Relaxed structures from a DFT study of the perfect basal screw dislocation in AlN (P63mc)

They can include metastable forms and reference structures, such as a clean host or a free molecule. Learned potentials proposed many of the starting structures, and made any amorphous part.

A clean dipole's atoms and cell (144 Al and 144 N atoms), relaxed in r2SCAN:
288
Lattice="16.2484 -14.9327 1.5532 16.1962 14.9327 -1.5536 0 0 6.2138" pbc="T T T"
N 22.728 7.171 -0.655
Al 10.133 7.763 -0.598
Al 20.934 7.767 -0.479
N 20.939 9.665 -0.458
Al 11.935 10.242 -0.452
N 20.932 4.705 -0.372
Al 11.944 5.282 -0.386
N 11.93 7.178 -0.439
N 17.328 7.18 -0.367
Al 15.533 7.767 -0.361
N 15.536 9.662 -0.362
Al 17.329 10.254 -0.357
N 15.539 4.689 -0.28
Al 17.33 5.285 -0.292
N 17.326 12.15 -0.289
Al 15.533 12.738 -0.265
N 11.928 2.19 -0.162
Al 20.905 2.807 -0.223
N 17.318 2.198 -0.118
Al 15.529 2.791 -0.13
N 15.558 -0.296 0.12
Al 17.343 0.3 0.096
N 20.943 -0.303 0.183
Al 11.959 0.288 0.16
N 3.775 2.2 0.182
Al 29.062 2.792 0.178
N 17.352 -2.783 0.29
Al 15.559 -2.194 0.266
Al 22.704 0.324 0.252
N 25.401 2.186 0.319
N 11.964 -2.799 0.358
Al 20.955 -2.2 0.384
N 10.2 -0.309 0.352
Al 10.177 -2.195 0.503
Al 7.443 2.789 0.518
N 10.164 -5.272 0.624
Al 22.759 -4.674 0.624
N 22.746 -2.774 0.595
N 7.441 4.685 0.581
Al 25.448 5.272 0.603
N 26.386 -5.272 0.931
Al 6.536 -4.674 0.931
N 9.216 7.172 0.939
Al 23.644 7.763 0.873
N 6.524 -2.774 0.96
Al 23.665 2.789 1.037
N 23.663 4.685 0.974
Al 9.226 5.272 0.952
Al 26.4 -2.195 1.052
N 20.024 7.185 1.092
Al 12.838 7.764 1.122
N 12.841 9.657 1.109
Al 20.028 10.252 1.113
N 28.186 -2.799 1.197
Al 4.733 -2.2 1.171
N 26.423 -0.309 1.203
N 9.179 2.186 1.236
N 12.848 4.687 1.195
Al 20.023 5.292 1.181
N 14.633 7.176 1.194
Al 18.229 7.77 1.178
N 18.232 9.665 1.187
Al 14.634 10.249 1.192
Al 6.482 0.324 1.303
N 18.232 4.696 1.269
Al 14.64 5.28 1.258
N 14.634 12.144 1.272
Al 18.228 12.738 1.273
N 4.721 -0.302 1.372
N 31.781 -0.296 1.434
Al 28.181 0.288 1.395
N 14.627 2.195 1.44
N 19.997 2.2 1.373
Al 12.839 2.792 1.377
Al 18.217 2.797 1.412
Al 1.121 0.3 1.459
N 14.653 -12.738 1.668
Al 18.243 -12.135 1.697
N 12.874 -0.303 1.729
N 18.249 -0.295 1.676
Al 14.653 0.295 1.656
Al 20.031 0.309 1.688
N 28.15 2.19 1.717
N 18.258 -10.237 1.839
N 14.66 -2.788 1.836
Al 18.254 -2.194 1.836
Al 4.683 2.807 1.778
N 12.875 -10.246 1.914
Al 14.666 -9.652 1.851
Al 20.049 -9.641 1.927
N 14.659 -7.756 1.915
Al 18.255 -7.162 1.931
N 18.258 -5.267 1.921
Al 14.66 -4.684 1.917
N 20.045 -2.784 1.937
Al 12.868 -2.199 1.884
Al 9.223 0.273 1.898
N 6.437 2.176 1.937
Al 26.375 2.796 1.884
N 20.05 -7.747 2.017
Al 12.864 -7.168 1.986
N 12.867 -5.276 2
Al 20.054 -4.681 1.995
N 23.725 -0.295 1.952
N 9.239 -2.779 2.102
N 26.379 4.683 2.109
Al 6.506 5.271 2.123
N 9.242 -7.761 2.169
Al 23.67 -7.169 2.235
N 23.678 -5.267 2.202
Al 9.249 -4.68 2.193
Al 23.678 -2.19 2.16
N 7.455 -5.267 2.46
Al 25.472 -4.68 2.469
Al 7.456 -2.19 2.502
Al 22.729 5.271 2.539
N 22.728 7.171 2.452
Al 10.133 7.763 2.509
N 25.461 -2.779 2.56
N 10.157 4.683 2.553
Al 20.934 7.767 2.628
N 20.939 9.665 2.649
N 3.823 -2.784 2.725
N 7.503 -0.295 2.71
N 22.66 2.176 2.725
N 20.932 4.705 2.735
Al 11.944 5.282 2.721
N 11.93 7.178 2.668
N 17.328 7.18 2.74
Al 15.533 7.767 2.746
N 15.536 9.662 2.745
Al 11.935 10.242 2.655
Al 17.329 10.254 2.75
Al 29.09 -2.199 2.778
Al 25.446 0.273 2.764
Al 10.153 2.796 2.777
N 15.539 4.689 2.827
Al 17.33 5.285 2.815
N 17.326 12.15 2.818
Al 15.533 12.738 2.842
N 29.097 -0.303 2.933
N 11.928 2.19 2.945
Al 20.905 2.807 2.884
N 2.027 -0.295 2.987
Al 3.808 0.309 2.974
Al 30.875 0.295 3.006
N 17.318 2.198 2.989
Al 15.529 2.791 2.977
N 17.344 -12.734 3.226
Al 15.556 -12.141 3.239
N 15.558 -0.296 3.227
Al 17.343 0.3 3.203
N 20.943 -0.302 3.29
Al 11.959 0.288 3.267
N 3.775 2.2 3.289
Al 29.062 2.792 3.285
N 15.565 -10.244 3.388
Al 17.356 -9.647 3.4
N 17.352 -2.783 3.397
Al 15.559 -2.194 3.373
Al 22.704 0.324 3.359
N 25.401 2.186 3.426
N 20.958 -10.228 3.481
Al 11.97 -9.651 3.495
N 11.956 -7.755 3.547
N 17.354 -7.752 3.476
Al 15.56 -7.165 3.469
N 15.562 -5.271 3.471
Al 17.356 -4.679 3.466
N 11.964 -2.799 3.465
Al 20.955 -2.2 3.491
N 10.2 -0.309 3.459
Al 20.96 -7.165 3.588
N 20.965 -5.267 3.566
Al 11.961 -4.691 3.56
Al 10.177 -2.195 3.61
Al 7.443 2.789 3.625
Al 10.159 -7.17 3.707
N 10.164 -5.272 3.731
Al 22.759 -4.674 3.731
N 22.746 -2.774 3.702
N 7.441 4.685 3.688
Al 25.448 5.272 3.71
N 22.754 -7.762 3.763
N 26.386 -5.272 4.038
Al 6.536 -4.674 4.038
N 9.216 7.172 4.046
Al 23.644 7.763 3.98
N 6.524 -2.774 4.067
Al 23.665 2.789 4.144
N 23.663 4.685 4.081
Al 9.226 5.272 4.059
Al 26.4 -2.195 4.159
N 20.024 7.185 4.199
Al 12.838 7.764 4.229
N 12.841 9.657 4.216
Al 20.028 10.252 4.22
N 28.186 -2.799 4.303
Al 4.733 -2.2 4.278
N 26.423 -0.309 4.31
N 9.179 2.186 4.343
N 12.848 4.687 4.302
Al 20.023 5.292 4.288
N 14.633 7.176 4.301
Al 18.229 7.77 4.285
N 18.232 9.665 4.294
Al 14.634 10.249 4.299
Al 6.482 0.324 4.41
N 18.232 4.696 4.376
Al 14.64 5.28 4.365
N 14.634 12.144 4.379
Al 18.228 12.738 4.38
N 4.721 -0.302 4.479
N 31.781 -0.296 4.541
Al 28.181 0.288 4.502
N 14.627 2.195 4.547
N 19.997 2.2 4.48
Al 12.839 2.792 4.484
Al 18.217 2.797 4.519
Al 1.121 0.3 4.566
N 14.653 -12.738 4.775
Al 18.243 -12.135 4.804
N 12.874 -0.303 4.836
N 18.249 -0.295 4.782
Al 14.653 0.295 4.763
Al 20.031 0.309 4.795
N 28.15 2.19 4.824
N 18.258 -10.237 4.946
N 14.66 -2.788 4.943
Al 18.254 -2.194 4.943
Al 4.683 2.807 4.885
N 12.875 -10.246 5.021
Al 14.666 -9.652 4.957
Al 20.049 -9.641 5.034
N 14.659 -7.756 5.022
Al 18.255 -7.162 5.038
N 18.258 -5.267 5.028
Al 14.66 -4.684 5.023
N 20.045 -2.784 5.044
Al 12.868 -2.199 4.991
Al 9.223 0.273 5.005
N 6.437 2.176 5.044
Al 26.375 2.797 4.991
N 20.05 -7.747 5.124
Al 12.864 -7.168 5.093
N 12.867 -5.276 5.106
Al 20.054 -4.681 5.102
N 23.725 -0.295 5.059
N 9.239 -2.779 5.209
N 26.379 4.683 5.216
Al 6.506 5.271 5.23
N 9.242 -7.761 5.276
Al 23.67 -7.169 5.342
N 23.678 -5.267 5.309
Al 9.249 -4.68 5.3
Al 23.678 -2.19 5.267
N 7.455 -5.267 5.567
Al 25.472 -4.68 5.575
Al 7.456 -2.19 5.609
Al 22.729 5.271 5.646
N 25.461 -2.78 5.667
N 10.157 4.683 5.66
N 3.823 -2.784 5.832
N 7.503 -0.295 5.817
N 22.66 2.176 5.832
Al 29.09 -2.199 5.885
Al 25.446 0.273 5.871
Al 10.153 2.796 5.884
N 29.097 -0.303 6.039
N 2.027 -0.295 6.094
Al 3.808 0.309 6.081
Al 30.875 0.295 6.113
N 17.344 -12.734 6.333
Al 15.556 -12.141 6.346
N 15.565 -10.244 6.495
Al 17.356 -9.647 6.507
N 20.958 -10.228 6.587
Al 11.97 -9.651 6.601
N 17.354 -7.752 6.583
Al 15.56 -7.165 6.576
N 15.562 -5.271 6.578
Al 17.356 -4.679 6.573
N 11.956 -7.755 6.654
Al 20.96 -7.165 6.694
N 20.965 -5.267 6.673
Al 11.961 -4.691 6.667
Al 10.159 -7.17 6.814
N 22.754 -7.762 6.87

A clean dipole's atoms and cell (144 Al and 144 N atoms), relaxed in r2SCAN:
288
Lattice="16.294 -14.9635 1.5533 16.1929 14.9635 -1.5536 0 0 6.2138" pbc="T T T"
N 21.832 4.747 -0.482
Al 11.033 7.764 -0.523
Al 21.835 7.777 -0.546
N 11.042 9.656 -0.507
N 21.832 9.668 -0.49
Al 12.842 5.286 -0.385
Al 18.227 5.304 -0.359
N 12.832 7.182 -0.404
N 18.226 7.2 -0.4
Al 16.43 7.786 -0.359
Al 12.834 10.256 -0.367
N 16.435 4.703 -0.32
N 16.429 9.682 -0.319
Al 18.223 10.28 -0.338
Al 16.431 2.804 -0.215
N 18.212 12.178 -0.227
Al 16.422 12.769 -0.179
N 2.915 -0.286 0.038
N 11.212 -0.315 0.05
Al 12.933 0.307 -0.006
Al 26.519 0.322 0.042
Al 31.809 0.302 0.016
N 16.409 14.671 0.005
Al 4.694 0.332 0.125
Al 11.114 -2.205 0.321
Al 21.895 -2.195 0.372
N 24.855 -0.425 0.374
N 4.659 2.227 0.378
N 26.367 2.212 0.38
Al 26.368 5.281 0.557
N 7.386 -2.867 0.727
Al 8.327 2.8 0.722
N 8.335 4.705 0.724
Al 7.43 -4.735 0.801
Al 23.674 -4.735 0.762
N 23.63 -2.867 0.836
Al 24.57 2.8 0.84
N 24.578 4.705 0.839
Al 10.124 5.283 1.006
N 10.114 7.184 1.015
N 20.922 7.211 1.028
Al 20.922 5.322 1.081
Al 19.127 7.794 1.147
Al 20.922 10.28 1.09
Al 5.651 -2.194 1.191
Al 27.358 -2.204 1.242
N 8.612 -0.425 1.189
N 10.123 2.212 1.182
N 20.903 2.227 1.185
N 13.742 4.696 1.19
N 19.131 4.716 1.195
Al 15.535 5.294 1.226
N 15.53 7.191 1.194
Al 13.733 7.776 1.16
N 13.736 9.672 1.189
N 19.127 9.689 1.199
Al 15.528 10.272 1.243
N 29.138 -2.814 1.315
Al 13.741 2.801 1.319
Al 19.118 2.817 1.288
Al 20.937 0.332 1.437
N 15.533 2.204 1.357
N 15.524 12.17 1.359
N 19.158 -0.286 1.525
N 27.456 -0.314 1.513
Al 10.275 0.322 1.52
Al 15.566 0.302 1.547
N 5.629 -0.28 1.64
N 13.785 -0.3 1.594
Al 1.999 0.311 1.601
Al 29.177 0.307 1.568
N 15.584 -12.759 1.759
Al 13.792 -12.163 1.798
Al 19.169 -12.146 1.828
N 15.575 -2.793 1.761
Al 13.784 -2.202 1.774
Al 19.175 -2.19 1.777
N 29.095 2.208 1.796
N 13.792 -10.267 1.926
N 19.182 -10.247 1.921
Al 15.585 -9.67 1.891
N 15.581 -7.773 1.922
N 13.788 -5.291 1.932
N 19.179 -5.275 1.919
Al 15.578 -4.691 1.874
N 10.181 -2.833 1.923
N 20.956 -2.788 1.924
Al 27.302 2.805 1.929
Al 20.973 -9.641 2.04
Al 13.784 -7.187 1.958
Al 19.178 -7.169 1.971
Al 20.975 -4.682 2.023
N 24.799 -0.471 1.997
Al 5.566 2.856 1.964
N 5.589 4.742 2.045
N 10.165 -7.784 2.102
N 20.973 -7.751 2.097
Al 10.175 -4.723 2.075
Al 8.411 -2.202 2.12
N 27.292 4.696 2.081
Al 7.31 0.44 2.167
N 7.35 2.317 2.215
Al 8.367 -7.193 2.323
N 8.376 -5.292 2.331
Al 7.403 5.277 2.266
N 23.635 7.192 2.345
Al 24.61 -7.185 2.356
N 24.619 -5.275 2.35
Al 24.636 -2.313 2.39
N 23.58 2.234 2.427
Al 23.645 5.291 2.403
Al 26.43 -4.727 2.593
N 11.041 4.693 2.596
N 21.837 4.733 2.624
Al 11.032 7.765 2.586
Al 21.844 7.799 2.559
N 11.041 9.657 2.605
N 21.856 9.704 2.614
N 4.714 -2.787 2.744
N 26.43 -2.838 2.733
Al 21.81 2.844 2.691
Al 12.835 5.287 2.724
Al 18.228 5.305 2.748
N 12.829 7.182 2.704
N 18.225 7.2 2.707
Al 16.43 7.786 2.748
Al 12.829 10.261 2.741
Al 11.035 2.801 2.755
N 16.437 4.703 2.786
N 16.43 9.683 2.788
Al 18.223 10.281 2.77
Al 2.927 -2.195 2.89
Al 30.027 -2.204 2.899
N 12.822 2.192 2.88
N 18.227 2.211 2.868
Al 16.436 2.805 2.891
N 18.216 12.178 2.882
Al 16.427 12.768 2.929
N 21.789 -0.303 3.033
Al 26.386 0.27 3.009
Al 23.512 0.406 2.965
N 2.899 -0.291 3.132
N 16.477 -0.295 3.108
N 30.041 -0.304 3.106
Al 12.852 0.287 3.121
Al 18.256 0.31 3.061
Al 31.817 0.302 3.141
N 16.427 14.669 3.116
N 11.037 -0.316 3.189
Al 4.661 0.323 3.211
Al 16.481 -12.16 3.332
N 18.266 -2.785 3.342
Al 16.477 -2.195 3.294
N 18.272 -12.752 3.356
N 16.485 -10.261 3.437
N 16.481 -5.281 3.435
N 12.873 -2.801 3.354
Al 11.076 -2.222 3.436
Al 12.892 -9.678 3.502
Al 18.277 -9.659 3.475
N 12.882 -7.782 3.52
N 18.275 -7.764 3.517
Al 16.48 -7.178 3.475
Al 12.88 -4.703 3.482
Al 18.273 -4.682 3.453
Al 21.89 -2.189 3.482
N 4.669 2.222 3.479
N 26.338 2.186 3.46
Al 11.084 -7.199 3.637
N 11.092 -5.307 3.619
N 21.907 -5.262 3.61
Al 21.896 -7.17 3.664
Al 26.362 5.286 3.66
N 7.454 -2.729 3.816
N 8.329 4.699 3.845
N 23.688 -7.779 3.879
Al 7.455 -4.669 3.889
Al 23.699 -4.669 3.887
Al 8.317 2.792 3.853
Al 24.561 2.791 3.924
N 24.573 4.698 3.933
N 23.698 -2.729 3.961
Al 10.119 5.284 4.116
N 10.112 7.182 4.121
N 20.923 7.211 4.124
Al 20.924 5.321 4.182
Al 20.924 10.282 4.201
Al 5.646 -2.19 4.295
Al 27.32 -2.223 4.341
N 10.095 2.187 4.317
N 20.913 2.223 4.299
N 13.744 4.694 4.291
N 19.132 4.715 4.302
Al 15.536 5.294 4.331
N 15.53 7.19 4.301
Al 13.734 7.777 4.265
Al 19.128 7.794 4.252
N 13.737 9.672 4.292
N 19.128 9.688 4.304
Al 15.528 10.272 4.349
N 29.116 -2.801 4.423
Al 13.746 2.799 4.416
Al 19.122 2.817 4.396
N 15.537 2.204 4.458
N 15.524 12.171 4.462
N 19.142 -0.291 4.645
N 27.281 -0.316 4.588
Al 15.573 0.302 4.636
Al 20.904 0.324 4.567
N 5.545 -0.304 4.744
N 13.798 -0.304 4.67
Al 2.013 0.31 4.716
Al 29.096 0.286 4.656
Al 10.142 0.27 4.768
Al 7.268 0.406 4.812
N 15.588 -12.76 4.872
Al 13.797 -12.165 4.914
Al 19.172 -12.147 4.934
N 15.575 -2.793 4.864
Al 13.784 -2.204 4.878
Al 19.171 -2.195 4.886
N 29.066 2.192 4.897
N 13.795 -10.269 5.039
N 19.183 -10.249 5.028
Al 15.587 -9.67 4.999
N 15.581 -7.773 5.029
N 13.787 -5.291 5.035
N 19.178 -5.275 5.024
Al 15.578 -4.691 4.98
N 10.186 -2.839 5.044
N 20.957 -2.787 5.033
Al 27.278 2.802 5.021
Al 20.974 -9.643 5.144
Al 13.784 -7.187 5.064
Al 19.178 -7.17 5.076
Al 20.972 -4.684 5.133
Al 5.567 2.847 5.086
N 10.162 -7.778 5.208
N 20.973 -7.753 5.197
Al 10.186 -4.728 5.183
N 5.593 4.738 5.154
N 27.284 4.694 5.179
N 7.336 2.234 5.349
Al 8.365 -7.183 5.422
N 8.375 -5.274 5.427
N 24.619 -5.29 5.445
Al 8.393 -2.313 5.387
Al 7.403 5.295 5.375
N 23.639 7.192 5.449
Al 24.609 -7.191 5.453
Al 23.648 5.281 5.51
Al 23.553 0.441 5.61
N 23.592 2.318 5.562
Al 26.418 -4.723 5.702
Al 24.654 -2.201 5.656
N 11.049 4.697 5.697
N 8.555 -0.471 5.779
Al 11.058 2.806 5.848
Al 21.809 2.859 5.812
N 4.713 -2.788 5.853
N 26.424 -2.833 5.854
Al 2.931 -2.19 6
Al 30.028 -2.202 6.003
N 12.851 2.208 5.981
N 18.222 2.212 5.974
N 21.873 -0.28 6.137
N 16.46 -0.292 6.219
N 30.029 -0.299 6.183
Al 18.242 0.311 6.176
Al 16.487 -12.159 6.439
Al 16.472 -2.195 6.402
N 18.277 -12.752 6.462
N 16.488 -10.261 6.544
N 16.48 -5.281 6.542
N 12.894 -2.814 6.462
N 18.263 -2.786 6.45
Al 12.886 -9.676 6.606
Al 18.279 -9.658 6.582
N 12.88 -7.78 6.626
N 18.277 -7.763 6.623
Al 16.481 -7.177 6.582
Al 12.884 -4.708 6.591
Al 18.274 -4.683 6.561
Al 11.082 -7.199 6.746
N 11.092 -5.307 6.73
N 21.881 -5.293 6.713
Al 21.884 -7.182 6.77
N 23.687 -7.764 6.988

A clean dipole's atoms and cell (144 Al and 144 N atoms), relaxed in r2SCAN:
288
Lattice="16.2489 -14.935 1.5535 16.1943 14.935 -1.5534 0 0 6.2138" pbc="T T T"
N 23.616 7.175 -0.65
Al 11.021 7.767 -0.594
N 11.026 9.665 -0.618
Al 21.822 7.772 -0.474
N 21.827 9.67 -0.453
N 21.82 4.708 -0.368
Al 12.832 5.286 -0.381
N 12.818 7.182 -0.434
N 18.217 7.184 -0.363
Al 16.422 7.772 -0.356
N 16.424 9.666 -0.358
Al 12.823 10.247 -0.447
Al 18.217 10.258 -0.353
N 16.428 4.692 -0.275
Al 18.219 5.289 -0.287
N 18.214 12.154 -0.284
Al 16.421 12.743 -0.26
N 12.817 2.193 -0.157
Al 21.794 2.81 -0.218
N 18.206 2.201 -0.113
Al 16.418 2.795 -0.126
N 16.42 14.642 -0.114
N 16.447 -0.294 0.125
Al 18.232 0.303 0.101
N 21.832 -0.3 0.188
Al 12.848 0.291 0.165
N 4.664 2.203 0.186
N 18.241 -2.781 0.295
Al 16.448 -2.192 0.271
Al 23.593 0.327 0.257
N 26.289 2.19 0.324
N 12.853 -2.796 0.364
Al 21.844 -2.197 0.389
N 11.09 -0.307 0.357
Al 11.067 -2.192 0.508
Al 8.332 2.792 0.523
N 11.054 -5.27 0.629
Al 23.648 -4.671 0.629
N 23.635 -2.772 0.6
N 8.329 4.688 0.586
Al 26.336 5.276 0.608
Al 7.426 -4.671 0.936
N 10.104 7.176 0.944
N 7.413 -2.772 0.965
Al 24.554 2.792 1.042
N 24.551 4.689 0.979
Al 10.115 5.276 0.957
Al 27.288 -2.192 1.056
N 20.912 7.189 1.096
Al 13.726 7.769 1.127
N 13.729 9.661 1.113
Al 20.916 10.257 1.118
N 29.075 -2.796 1.201
Al 5.622 -2.197 1.176
N 27.311 -0.306 1.207
N 10.068 2.19 1.24
N 13.737 4.691 1.199
Al 20.912 5.296 1.186
N 15.521 7.18 1.198
Al 19.117 7.775 1.182
N 19.12 9.67 1.192
Al 15.522 10.254 1.196
Al 7.371 0.327 1.308
N 19.12 4.7 1.274
Al 15.528 5.284 1.262
N 15.522 12.149 1.277
N 5.61 -0.3 1.377
Al 29.07 0.291 1.4
N 15.516 2.198 1.445
N 20.886 2.203 1.378
Al 13.728 2.796 1.382
Al 19.105 2.801 1.417
Al 2.011 0.303 1.464
N 15.543 -12.737 1.673
Al 13.756 -12.14 1.736
Al 19.133 -12.134 1.701
N 13.763 -0.3 1.734
N 19.138 -0.293 1.68
Al 15.542 0.298 1.661
Al 20.919 0.312 1.693
N 29.039 2.193 1.722
N 19.148 -10.235 1.844
N 15.55 -2.786 1.841
Al 19.143 -2.191 1.841
Al 5.572 2.81 1.782
N 13.764 -10.245 1.919
Al 15.556 -9.651 1.855
Al 20.939 -9.639 1.932
N 15.549 -7.755 1.92
Al 19.145 -7.161 1.936
N 19.147 -5.265 1.926
Al 15.55 -4.681 1.922
N 20.934 -2.782 1.942
Al 13.757 -2.196 1.889
Al 10.113 0.276 1.903
N 7.326 2.179 1.942
Al 27.264 2.8 1.889
N 5.598 4.708 1.932
N 20.939 -7.746 2.022
Al 13.754 -7.166 1.991
N 13.757 -5.274 2.005
Al 20.943 -4.678 2
N 24.614 -0.292 1.957
N 10.128 -2.777 2.107
N 27.267 4.686 2.114
Al 7.395 5.275 2.128
N 10.132 -7.759 2.174
Al 24.559 -7.168 2.24
N 24.566 -5.265 2.207
Al 10.139 -4.677 2.198
Al 24.567 -2.187 2.165
Al 8.338 -7.168 2.432
N 8.345 -5.265 2.464
Al 26.36 -4.677 2.473
Al 8.345 -2.187 2.506
Al 23.617 5.275 2.543
N 23.616 7.175 2.457
Al 11.021 7.767 2.513
N 11.026 9.665 2.489
N 26.35 -2.777 2.565
N 11.046 4.686 2.557
Al 21.822 7.772 2.633
N 4.713 -2.782 2.729
N 8.392 -0.292 2.715
N 23.548 2.179 2.729
N 21.82 4.708 2.739
Al 12.832 5.286 2.726
N 12.818 7.182 2.673
N 18.217 7.184 2.744
N 16.424 9.666 2.749
N 21.827 9.67 2.654
Al 12.823 10.247 2.66
Al 2.921 -2.191 2.831
Al 29.979 -2.196 2.783
Al 26.334 0.276 2.768
Al 11.042 2.8 2.782
N 16.428 4.692 2.832
Al 18.219 5.289 2.82
Al 16.422 7.772 2.751
Al 18.217 10.258 2.754
N 18.214 12.154 2.823
Al 16.421 12.743 2.847
N 29.985 -0.3 2.937
N 12.817 2.193 2.95
Al 21.794 2.81 2.889
N 2.916 -0.293 2.991
Al 4.698 0.312 2.979
Al 31.763 0.298 3.011
N 18.206 2.201 2.994
Al 16.418 2.795 2.981
N 16.42 14.642 2.992
N 18.234 -12.734 3.231
Al 16.446 -12.14 3.243
N 16.447 -0.294 3.232
Al 18.232 0.303 3.208
N 21.832 -0.3 3.295
Al 12.848 0.291 3.272
N 4.664 2.203 3.293
N 16.455 -10.243 3.393
Al 18.246 -9.646 3.405
N 18.241 -2.781 3.402
Al 16.448 -2.192 3.378
Al 23.593 0.327 3.364
N 26.289 2.19 3.431
Al 12.86 -9.649 3.499
N 18.244 -7.751 3.481
Al 16.449 -7.164 3.474
N 16.451 -5.269 3.476
Al 18.245 -4.677 3.471
N 12.853 -2.796 3.47
Al 21.844 -2.197 3.496
N 11.09 -0.307 3.464
N 12.845 -7.754 3.552
Al 21.85 -7.164 3.592
N 21.854 -5.265 3.571
Al 12.851 -4.689 3.565
Al 11.067 -2.192 3.615
Al 8.332 2.792 3.629
Al 11.049 -7.168 3.712
N 11.053 -5.27 3.736
Al 23.648 -4.671 3.736
N 23.635 -2.772 3.707
N 8.329 4.688 3.692
Al 26.336 5.276 3.715
N 23.643 -7.76 3.768
Al 7.426 -4.671 4.043
N 7.413 -2.772 4.072
Al 24.554 2.792 4.149
N 24.551 4.689 4.086
Al 10.115 5.276 4.064
N 10.104 7.176 4.051
Al 27.288 -2.192 4.163
N 20.912 7.189 4.203
Al 13.726 7.769 4.234
N 13.729 9.661 4.22
Al 20.916 10.257 4.225
N 29.075 -2.796 4.308
Al 5.623 -2.197 4.283
N 27.311 -0.306 4.314
N 10.068 2.19 4.347
N 13.737 4.691 4.306
Al 20.912 5.296 4.293
N 15.521 7.18 4.305
Al 19.117 7.775 4.289
N 19.12 9.67 4.299
Al 15.522 10.254 4.303
Al 7.371 0.327 4.415
N 19.12 4.7 4.381
Al 15.528 5.284 4.369
N 15.522 12.149 4.384
N 5.61 -0.3 4.483
Al 29.07 0.291 4.507
N 20.886 2.203 4.485
Al 13.728 2.796 4.489
Al 19.105 2.801 4.524
Al 2.011 0.303 4.57
N 15.516 2.198 4.552
N 15.543 -12.737 4.78
Al 13.756 -12.14 4.843
Al 19.133 -12.134 4.808
N 13.763 -0.3 4.841
N 19.138 -0.293 4.787
Al 15.542 0.298 4.768
Al 20.919 0.312 4.8
N 29.039 2.193 4.829
N 15.55 -2.786 4.948
Al 19.143 -2.191 4.948
Al 5.572 2.81 4.889
N 13.764 -10.245 5.026
N 19.148 -10.235 4.951
Al 15.556 -9.651 4.962
Al 20.939 -9.639 5.039
N 15.549 -7.755 5.027
Al 19.145 -7.161 5.043
N 19.147 -5.265 5.033
Al 15.55 -4.681 5.028
N 20.934 -2.782 5.049
Al 13.757 -2.196 4.996
Al 10.113 0.276 5.01
N 7.326 2.179 5.049
Al 27.264 2.8 4.996
N 5.598 4.708 5.039
N 20.939 -7.746 5.129
Al 13.754 -7.166 5.098
N 13.757 -5.274 5.111
Al 20.943 -4.678 5.107
N 24.614 -0.292 5.064
N 10.128 -2.777 5.214
N 27.267 4.686 5.221
Al 7.395 5.275 5.235
N 10.132 -7.759 5.281
Al 24.559 -7.168 5.347
N 24.566 -5.265 5.314
Al 10.139 -4.677 5.305
Al 24.567 -2.187 5.272
Al 8.338 -7.168 5.539
N 8.345 -5.265 5.571
Al 26.36 -4.677 5.58
Al 8.345 -2.187 5.613
N 26.35 -2.777 5.672
N 11.046 4.686 5.664
Al 23.617 5.275 5.65
N 4.713 -2.782 5.836
N 8.392 -0.292 5.822
N 23.548 2.179 5.836
Al 2.921 -2.191 5.938
Al 29.979 -2.196 5.89
Al 26.334 0.276 5.875
Al 11.042 2.8 5.889
N 29.985 -0.3 6.044
N 2.916 -0.293 6.098
Al 4.698 0.312 6.086
Al 31.763 0.298 6.118
N 18.234 -12.734 6.338
Al 16.446 -12.14 6.35
N 16.455 -10.243 6.5
Al 18.246 -9.646 6.512
Al 12.86 -9.649 6.606
N 18.244 -7.751 6.588
Al 16.449 -7.164 6.581
N 16.451 -5.269 6.583
Al 18.245 -4.677 6.578
N 12.845 -7.754 6.659
Al 21.85 -7.164 6.699
N 21.854 -5.265 6.678
Al 12.851 -4.689 6.672
Al 11.049 -7.168 6.819
N 23.643 -7.76 6.875
